Relaxed crystal structures

HfPd5Si (P4/mmm), relaxed in r2SCAN:
{"group": "P4/mmm", "cell": {"a": 3.98, "c": 6.868}, "sites": [["Hf", "1a", 0, 0, 0], ["Pd", "1c", 0.5, 0.5, 0], ["Pd", "4i", 0, 0.5, 0.2904], ["Si", "1d", 0.5, 0.5, 0.5]]}

KCu9Si4 (I4/mcm), relaxed in r2SCAN:
{"group": "I4/mcm", "cell": {"a": 8.083, "c": 11.602}, "sites": [["K", "4a", 0, 0, 0.25], ["Cu", "4d", 0, 0.5, 0], ["Cu", "16k", 0.0643, 0.2057, 0], ["Cu", "16l", 0.1228, 0.6228, 0.3166], ["Si", "16l", 0.1765, 0.6765, 0.1149]]}

TiPd5Si (P4/mmm), relaxed in r2SCAN:
{"group": "P4/mmm", "cell": {"a": 3.927, "c": 6.777}, "sites": [["Ti", "1a", 0, 0, 0], ["Pd", "1c", 0.5, 0.5, 0], ["Pd", "4i", 0, 0.5, 0.2861], ["Si", "1d", 0.5, 0.5, 0.5]]}

Ni5Si2 (Cccm), relaxed in r2SCAN:
{"group": "Cccm", "cell": {"a": 5.655, "b": 11.014, "c": 4.868}, "sites": [["Ni", "4a", 0, 0, 0.25], ["Ni", "8h", 0, 0.2291, 0.25], ["Ni", "8l", 0.1609, 0.4068, 0], ["Si", "8l", 0.2336, 0.617, 0]]}

Ni5GeSi (P4/mmm), relaxed in r2SCAN:
{"group": "P4/mmm", "cell": {"a": 3.618, "c": 6.135}, "sites": [["Ni", "1a", 0, 0, 0], ["Ni", "4i", 0, 0.5, 0.2789], ["Ge", "1c", 0.5, 0.5, 0], ["Si", "1b", 0, 0, 0.5]]}

Pt5SnSi (P4/mmm), relaxed in r2SCAN:
{"group": "P4/mmm", "cell": {"a": 3.978, "c": 7.042}, "sites": [["Pt", "1a", 0, 0, 0], ["Pt", "4i", 0, 0.5, 0.2956], ["Sn", "1c", 0.5, 0.5, 0], ["Si", "1b", 0, 0, 0.5]]}

Pt5Si2 (C2/c), relaxed in r2SCAN:
{"group": "C2/c", "cell": {"a": 13.373, "b": 6.069, "c": 5.383, "beta": 104.41}, "sites": [["Pt", "4e", 0, 0.0362, 0.25], ["Pt", "8f", 0.0905, 0.3769, 0.9952], ["Pt", "8f", 0.2159, 0.0665, 0.3356], ["Si", "8f", 0.115, 0.2425, 0.5966]]}

Pt5PbSi (P4/mmm), relaxed in r2SCAN:
{"group": "P4/mmm", "cell": {"a": 3.994, "c": 7.219}, "sites": [["Pt", "1a", 0, 0, 0], ["Pt", "4i", 0, 0.5, 0.3033], ["Pb", "1c", 0.5, 0.5, 0], ["Si", "1b", 0, 0, 0.5]]}

Pd5PbSi (P4/mmm), relaxed in r2SCAN:
{"group": "P4/mmm", "cell": {"a": 3.996, "c": 7.082}, "sites": [["Pd", "1a", 0, 0, 0], ["Pd", "4i", 0, 0.5, 0.3017], ["Pb", "1c", 0.5, 0.5, 0], ["Si", "1b", 0, 0, 0.5]]}

Ni5Si2 (P4/mmm), relaxed in r2SCAN:
{"group": "P4/mmm", "cell": {"a": 3.579, "c": 6.075}, "sites": [["Ni", "1a", 0, 0, 0], ["Ni", "4i", 0, 0.5, 0.272], ["Si", "1c", 0.5, 0.5, 0], ["Si", "1b", 0, 0, 0.5]]}
